Relaxed surfaces of Pt15AlSn4 (P4/mmm)

Miller indices refer to the conventional cell with roughly a = 4.0 Å, c = 20.0 Å. A slab's termination, or an adsorbate's site, needn't be the most stable one. Unless it was free, the lattice is the bulk crystal's, which may come from another functional.

A (115) slab with H added as an adsorbate (4 Al, 1 H, 60 Pt and 16 Sn atoms), relaxed in RPBE with the first 40 atoms held:
81
Lattice="5.7344 0 0 2.8672 24.8638 0 0 0 21.4731" pbc="T T F"
Sn 2.867 3.243 5.821
Sn 5.734 8.266 5.765
Sn 2.867 13.266 5.764
Sn 5.734 18.288 5.841
Pt 1.392 0.701 6.042
Pt 4.343 0.701 6.042
Pt 5.734 3.254 6.012
Pt 1.446 5.778 5.996
Pt 4.288 5.778 5.996
Pt 2.867 8.267 5.977
Pt 1.423 10.779 5.974
Pt 4.311 10.779 5.974
Pt 5.734 13.266 5.963
Pt 4.292 15.777 5.98
Pt 7.177 15.777 5.98
Pt 2.867 18.29 6.054
Pt 4.302 20.866 6.121
Pt 7.167 20.866 6.121
Pt 5.734 23.189 6.096
Al 2.867 23.215 6.187
Sn 5.734 11.618 8.244
Pt 2.867 1.632 8.337
Sn 5.734 1.63 8.297
Pt 1.434 4.129 8.333
Pt 4.3 4.129 8.333
Sn 2.867 6.63 8.265
Pt 5.734 6.63 8.33
Pt 1.431 9.118 8.312
Pt 4.304 9.118 8.312
Pt 2.867 11.617 8.316
Pt 4.3 14.114 8.303
Pt 7.169 14.114 8.303
Sn 2.867 16.609 8.254
Pt 5.734 16.651 8.309
Al 5.734 21.558 8.297
Pt 4.307 19.174 8.361
Pt 7.162 19.174 8.361
Pt 2.867 21.54 8.386
Pt 4.313 23.94 8.356
Pt 7.156 23.94 8.356
Pt 5.733 9.969 10.641
Pt 4.308 12.479 10.645
Pt 7.16 12.478 10.645
Pt 4.29 17.5 10.622
Pt 7.176 17.502 10.624
Pt 5.732 19.907 10.589
Pt 4.294 22.277 10.61
Pt 7.175 22.277 10.612
Pt 1.433 2.476 10.671
Pt 4.3 2.476 10.671
Pt 2.865 4.973 10.659
Sn 5.733 4.972 10.729
Pt 1.428 7.475 10.661
Pt 4.302 7.475 10.66
Sn 2.866 9.969 10.699
Pt 2.865 14.973 10.654
Sn 5.734 14.97 10.693
Al 2.866 19.891 10.664
Pt 2.868 24.801 10.668
Sn 5.735 24.845 10.718
Al 5.731 18.248 12.781
Pt 2.87 18.264 12.874
Pt 4.295 20.588 12.851
Pt 7.167 20.582 12.851
Pt 5.734 23.162 12.914
Pt 1.441 0.808 12.997
Pt 4.293 0.807 12.998
Pt 5.733 3.321 13.016
Pt 1.421 5.806 13.002
Pt 4.306 5.804 13.001
Pt 2.865 8.323 12.995
Pt 1.433 10.794 12.975
Pt 4.289 10.8 12.976
Pt 5.738 13.328 13.043
Pt 4.328 15.89 13.002
Pt 7.137 15.897 13.004
Sn 2.867 13.3 13.097
Sn 2.866 23.157 13.125
Sn 2.866 3.312 13.198
Sn 5.73 8.302 13.194
H 5.734 15.01 13.926

A (115) slab with H added as an adsorbate (4 Al, 1 H, 60 Pt and 16 Sn atoms), relaxed in RPBE with the first 40 atoms held:
81
Lattice="5.7344 0 0 2.8672 24.8638 0 0 0 21.4731" pbc="T T F"
Sn 2.867 3.243 5.821
Sn 5.734 8.266 5.765
Sn 2.867 13.266 5.764
Sn 5.734 18.288 5.841
Pt 1.392 0.701 6.042
Pt 4.343 0.701 6.042
Pt 5.734 3.254 6.012
Pt 1.446 5.778 5.996
Pt 4.288 5.778 5.996
Pt 2.867 8.267 5.977
Pt 1.423 10.779 5.974
Pt 4.311 10.779 5.974
Pt 5.734 13.266 5.963
Pt 4.292 15.777 5.98
Pt 7.177 15.777 5.98
Pt 2.867 18.29 6.054
Pt 4.302 20.866 6.121
Pt 7.167 20.866 6.121
Pt 5.734 23.189 6.096
Al 2.867 23.215 6.187
Sn 5.734 11.618 8.244
Pt 2.867 1.632 8.337
Sn 5.734 1.63 8.297
Pt 1.434 4.129 8.333
Pt 4.3 4.129 8.333
Sn 2.867 6.63 8.265
Pt 5.734 6.63 8.33
Pt 1.431 9.118 8.312
Pt 4.304 9.118 8.312
Pt 2.867 11.617 8.316
Pt 4.3 14.114 8.303
Pt 7.169 14.114 8.303
Sn 2.867 16.609 8.254
Pt 5.734 16.651 8.309
Al 5.734 21.558 8.297
Pt 4.307 19.174 8.361
Pt 7.162 19.174 8.361
Pt 2.867 21.54 8.386
Pt 4.313 23.94 8.356
Pt 7.156 23.94 8.356
Pt 5.73 9.968 10.645
Pt 4.296 12.476 10.638
Pt 7.16 12.472 10.639
Pt 2.852 14.968 10.644
Pt 4.27 17.534 10.617
Pt 7.188 17.537 10.63
Pt 5.759 19.923 10.598
Pt 4.314 22.278 10.604
Pt 7.202 22.27 10.631
Pt 1.439 2.478 10.672
Pt 4.301 2.478 10.67
Pt 2.866 4.977 10.658
Sn 5.734 4.975 10.729
Pt 1.428 7.478 10.66
Pt 4.3 7.479 10.662
Sn 2.862 9.972 10.709
Sn 5.728 14.989 10.672
Al 2.867 19.896 10.711
Pt 2.87 24.806 10.663
Sn 5.739 24.838 10.712
Al 5.685 18.229 12.758
Pt 4.306 15.872 12.928
Pt 7.093 15.918 12.936
Pt 4.342 20.615 12.865
Pt 7.216 20.615 12.933
Pt 5.753 23.16 12.917
Pt 1.45 0.808 12.992
Pt 4.297 0.814 12.991
Pt 5.738 3.326 13.013
Pt 1.42 5.817 12.999
Pt 4.309 5.815 13
Pt 2.858 8.332 12.997
Pt 1.433 10.824 12.978
Pt 4.276 10.828 12.977
Pt 5.726 13.351 12.96
Pt 2.923 18.284 12.96
Sn 2.854 13.357 13.141
Sn 2.885 23.183 13.135
Sn 2.87 3.329 13.196
Sn 5.725 8.332 13.195
H 7.982 19.5 14.092

A (115) slab with H added as an adsorbate (4 Al, 1 H, 60 Pt and 16 Sn atoms), relaxed in RPBE with the first 40 atoms held:
81
Lattice="5.7344 0 0 2.8672 24.8638 0 0 0 21.4731" pbc="T T F"
Sn 2.867 3.243 5.821
Sn 5.734 8.266 5.765
Sn 2.867 13.266 5.764
Sn 5.734 18.288 5.841
Pt 1.392 0.701 6.042
Pt 4.343 0.701 6.042
Pt 5.734 3.254 6.012
Pt 1.446 5.778 5.996
Pt 4.288 5.778 5.996
Pt 2.867 8.267 5.977
Pt 1.423 10.779 5.974
Pt 4.311 10.779 5.974
Pt 5.734 13.266 5.963
Pt 4.292 15.777 5.98
Pt 7.177 15.777 5.98
Pt 2.867 18.29 6.054
Pt 4.302 20.866 6.121
Pt 7.167 20.866 6.121
Pt 5.734 23.189 6.096
Al 2.867 23.215 6.187
Sn 5.734 11.618 8.244
Pt 2.867 1.632 8.337
Sn 5.734 1.63 8.297
Pt 1.434 4.129 8.333
Pt 4.3 4.129 8.333
Sn 2.867 6.63 8.265
Pt 5.734 6.63 8.33
Pt 1.431 9.118 8.312
Pt 4.304 9.118 8.312
Pt 2.867 11.617 8.316
Pt 4.3 14.114 8.303
Pt 7.169 14.114 8.303
Sn 2.867 16.609 8.254
Pt 5.734 16.651 8.309
Al 5.734 21.558 8.297
Pt 4.307 19.174 8.361
Pt 7.162 19.174 8.361
Pt 2.867 21.54 8.386
Pt 4.313 23.94 8.356
Pt 7.156 23.94 8.356
Pt 5.734 9.965 10.647
Pt 4.303 12.469 10.638
Pt 7.166 12.469 10.638
Pt 2.867 14.961 10.64
Pt 4.281 17.53 10.619
Pt 7.188 17.53 10.619
Pt 5.734 19.922 10.606
Pt 4.291 22.272 10.616
Pt 7.177 22.272 10.616
Pt 1.436 2.48 10.671
Pt 4.298 2.48 10.671
Pt 2.867 4.977 10.659
Sn 5.734 4.977 10.729
Pt 1.431 7.478 10.661
Pt 4.303 7.478 10.661
Sn 2.867 9.969 10.709
Sn 5.734 14.982 10.668
Al 2.867 19.897 10.709
Pt 2.867 24.812 10.658
Sn 5.734 24.838 10.712
Al 5.734 18.24 12.771
Pt 4.341 15.885 12.924
Pt 7.128 15.885 12.924
Pt 2.867 18.266 12.931
Pt 4.298 20.613 12.919
Pt 7.171 20.613 12.919
Pt 5.734 23.163 12.921
Pt 1.445 0.819 12.991
Pt 4.289 0.819 12.991
Pt 5.734 3.329 13.011
Pt 1.422 5.818 13.001
Pt 4.312 5.818 13.001
Pt 2.867 8.332 12.997
Pt 1.446 10.824 12.978
Pt 4.288 10.824 12.978
Pt 5.734 13.346 12.96
Sn 2.867 13.357 13.144
Sn 2.867 23.2 13.115
Sn 2.867 3.334 13.198
Sn 5.734 8.333 13.197
H 2.867 19.835 13.931

A (115) slab with H added as an adsorbate (4 Al, 1 H, 60 Pt and 16 Sn atoms), relaxed in RPBE with the first 40 atoms held:
81
Lattice="5.7344 0 0 2.8672 24.8638 0 0 0 21.4731" pbc="T T F"
Sn 2.867 3.243 5.821
Sn 5.734 8.266 5.765
Sn 2.867 13.266 5.764
Sn 5.734 18.288 5.841
Pt 1.392 0.701 6.042
Pt 4.343 0.701 6.042
Pt 5.734 3.254 6.012
Pt 1.446 5.778 5.996
Pt 4.288 5.778 5.996
Pt 2.867 8.267 5.977
Pt 1.423 10.779 5.974
Pt 4.311 10.779 5.974
Pt 5.734 13.266 5.963
Pt 4.292 15.777 5.98
Pt 7.177 15.777 5.98
Pt 2.867 18.29 6.054
Pt 4.302 20.866 6.121
Pt 7.167 20.866 6.121
Pt 5.734 23.189 6.096
Al 2.867 23.215 6.187
Sn 5.734 11.618 8.244
Pt 2.867 1.632 8.337
Sn 5.734 1.63 8.297
Pt 1.434 4.129 8.333
Pt 4.3 4.129 8.333
Sn 2.867 6.63 8.265
Pt 5.734 6.63 8.33
Pt 1.431 9.118 8.312
Pt 4.304 9.118 8.312
Pt 2.867 11.617 8.316
Pt 4.3 14.114 8.303
Pt 7.169 14.114 8.303
Sn 2.867 16.609 8.254
Pt 5.734 16.651 8.309
Al 5.734 21.558 8.297
Pt 4.307 19.174 8.361
Pt 7.162 19.174 8.361
Pt 2.867 21.54 8.386
Pt 4.313 23.94 8.356
Pt 7.156 23.94 8.356
Pt 5.734 9.988 10.64
Pt 2.863 14.973 10.643
Pt 4.289 17.521 10.615
Pt 7.18 17.526 10.617
Pt 5.731 19.923 10.589
Pt 4.294 22.289 10.612
Pt 7.175 22.288 10.614
Pt 1.434 2.484 10.67
Pt 4.3 2.484 10.671
Pt 2.866 4.982 10.657
Sn 5.734 4.983 10.727
Pt 1.429 7.489 10.659
Pt 4.303 7.489 10.66
Sn 2.867 9.987 10.697
Pt 4.317 12.502 10.659
Pt 7.152 12.5 10.658
Sn 5.733 14.979 10.675
Al 2.866 19.912 10.668
Pt 2.868 24.811 10.667
Sn 5.735 24.854 10.719
Al 5.73 18.258 12.781
Pt 4.335 15.909 12.933
Pt 7.124 15.922 12.934
Pt 2.873 18.28 12.871
Pt 4.297 20.605 12.857
Pt 7.166 20.596 12.856
Pt 5.735 23.177 12.918
Pt 1.441 0.82 12.999
Pt 4.295 0.82 12.999
Pt 5.735 3.334 13.014
Pt 1.422 5.818 12.999
Pt 4.306 5.815 12.998
Pt 2.866 8.328 12.995
Pt 1.439 10.8 12.974
Pt 4.287 10.806 12.975
Sn 2.869 13.31 13.094
Pt 5.741 13.353 13.09
Sn 2.867 23.169 13.128
Sn 2.867 3.323 13.196
Sn 5.731 8.313 13.192
H 5.737 13.936 14.563

A (115) slab with OH added as an adsorbate (4 Al, 1 H, 1 O, 60 Pt and 16 Sn atoms), relaxed in RPBE with the first 40 atoms held:
82
Lattice="5.7344 0 0 2.8672 24.8638 0 0 0 21.4731" pbc="T T F"
Sn 2.867 3.243 5.821
Sn 5.734 8.266 5.765
Sn 2.867 13.266 5.764
Sn 5.734 18.288 5.841
Pt 1.392 0.701 6.042
Pt 4.343 0.701 6.042
Pt 5.734 3.254 6.012
Pt 1.446 5.778 5.996
Pt 4.288 5.778 5.996
Pt 2.867 8.267 5.977
Pt 1.423 10.779 5.974
Pt 4.311 10.779 5.974
Pt 5.734 13.266 5.963
Pt 4.292 15.777 5.98
Pt 7.177 15.777 5.98
Pt 2.867 18.29 6.054
Pt 4.302 20.866 6.121
Pt 7.167 20.866 6.121
Pt 5.734 23.189 6.096
Al 2.867 23.215 6.187
Sn 5.734 11.618 8.244
Pt 2.867 1.632 8.337
Sn 5.734 1.63 8.297
Pt 1.434 4.129 8.333
Pt 4.3 4.129 8.333
Sn 2.867 6.63 8.265
Pt 5.734 6.63 8.33
Pt 1.431 9.118 8.312
Pt 4.304 9.118 8.312
Pt 2.867 11.617 8.316
Pt 4.3 14.114 8.303
Pt 7.169 14.114 8.303
Sn 2.867 16.609 8.254
Pt 5.734 16.651 8.309
Al 5.734 21.558 8.297
Pt 4.307 19.174 8.361
Pt 7.162 19.174 8.361
Pt 2.867 21.54 8.386
Pt 4.313 23.94 8.356
Pt 7.156 23.94 8.356
Pt 5.742 9.968 10.65
Pt 1.45 12.464 10.642
Pt 4.322 12.474 10.637
Pt 2.869 14.959 10.622
Pt 4.304 17.461 10.573
Pt 5.681 19.892 10.631
Pt 4.36 22.323 10.556
Sn 2.878 0.007 10.706
Pt 1.44 2.49 10.669
Pt 4.31 2.503 10.668
Pt 2.866 4.988 10.661
Sn 5.739 4.991 10.73
Pt 1.439 7.489 10.659
Pt 4.308 7.483 10.66
Sn 2.878 9.976 10.711
Sn 5.758 14.976 10.67
Pt 7.169 17.567 10.672
Al 2.862 19.912 10.654
Pt 7.237 22.238 10.657
Pt 2.863 24.809 10.678
Pt 3.063 18.342 12.799
Pt 4.218 20.808 12.812
Pt 4.366 15.846 12.931
Pt 7.19 15.894 12.92
Pt 7.114 20.658 12.854
Pt 5.745 23.243 12.906
Pt 1.446 0.855 13
Pt 4.291 0.877 13.004
Pt 5.746 3.362 13.017
Pt 1.43 5.844 13.007
Pt 4.317 5.838 13.006
Pt 2.876 8.352 13.001
Pt 1.451 10.825 12.991
Pt 4.303 10.834 12.99
Pt 5.767 13.357 12.969
Al 5.702 18.131 12.969
Sn 2.89 13.323 13.142
Sn 2.87 3.365 13.203
Sn 5.74 8.338 13.202
Sn 2.842 23.257 13.167
O 6.263 19.042 14.459
H 6.946 18.62 15.01

A (115) slab (4 Al, 60 Pt and 16 Sn atoms), relaxed in RPBE with the first 40 atoms held:
80
Lattice="5.7344 0 0 2.8672 24.8638 0 0 0 21.4731" pbc="T T F"
Sn 2.867 3.243 5.821
Sn 5.734 8.266 5.765
Sn 2.867 13.266 5.764
Sn 5.734 18.288 5.841
Pt 1.392 0.701 6.042
Pt 4.343 0.701 6.042
Pt 5.734 3.254 6.012
Pt 1.446 5.778 5.996
Pt 4.288 5.778 5.996
Pt 2.867 8.267 5.977
Pt 1.423 10.779 5.974
Pt 4.311 10.779 5.974
Pt 5.734 13.266 5.963
Pt 4.292 15.777 5.98
Pt 7.177 15.777 5.98
Pt 2.867 18.29 6.054
Pt 4.302 20.866 6.121
Pt 7.167 20.866 6.121
Pt 5.734 23.189 6.096
Al 2.867 23.215 6.187
Sn 5.734 11.618 8.244
Pt 2.867 1.632 8.337
Sn 5.734 1.63 8.297
Pt 1.434 4.129 8.333
Pt 4.3 4.129 8.333
Sn 2.867 6.63 8.265
Pt 5.734 6.63 8.33
Pt 1.431 9.118 8.312
Pt 4.304 9.118 8.312
Pt 2.867 11.617 8.316
Pt 4.3 14.114 8.303
Pt 7.169 14.114 8.303
Sn 2.867 16.609 8.254
Pt 5.734 16.651 8.309
Al 5.734 21.558 8.297
Pt 4.307 19.174 8.361
Pt 7.162 19.174 8.361
Pt 2.867 21.54 8.386
Pt 4.313 23.94 8.356
Pt 7.156 23.94 8.356
Pt 5.73 9.965 10.646
Pt 4.306 12.476 10.639
Pt 7.17 12.459 10.638
Pt 2.851 14.962 10.644
Pt 4.292 17.5 10.609
Pt 7.186 17.534 10.621
Pt 5.718 19.916 10.59
Pt 4.305 22.293 10.608
Pt 7.187 22.27 10.617
Pt 1.44 2.473 10.672
Pt 4.306 2.483 10.671
Pt 2.865 4.976 10.658
Sn 5.738 4.974 10.73
Pt 1.434 7.48 10.661
Pt 4.306 7.473 10.661
Sn 2.869 9.966 10.711
Sn 5.732 14.97 10.682
Al 2.869 19.898 10.676
Pt 2.86 24.805 10.668
Sn 5.735 24.846 10.722
Al 5.707 18.241 12.783
Pt 4.337 15.869 12.943
Pt 7.118 15.911 12.934
Pt 2.895 18.267 12.876
Pt 4.275 20.626 12.862
Pt 7.142 20.557 12.854
Pt 5.77 23.167 12.922
Pt 1.44 0.797 12.999
Pt 4.295 0.822 13
Pt 5.753 3.323 13.015
Pt 1.427 5.815 13
Pt 4.315 5.803 12.999
Pt 2.875 8.322 13
Pt 1.443 10.807 12.979
Pt 4.285 10.826 12.979
Pt 5.755 13.341 12.97
Sn 2.872 13.348 13.138
Sn 2.878 23.16 13.128
Sn 2.875 3.316 13.193
Sn 5.735 8.326 13.193
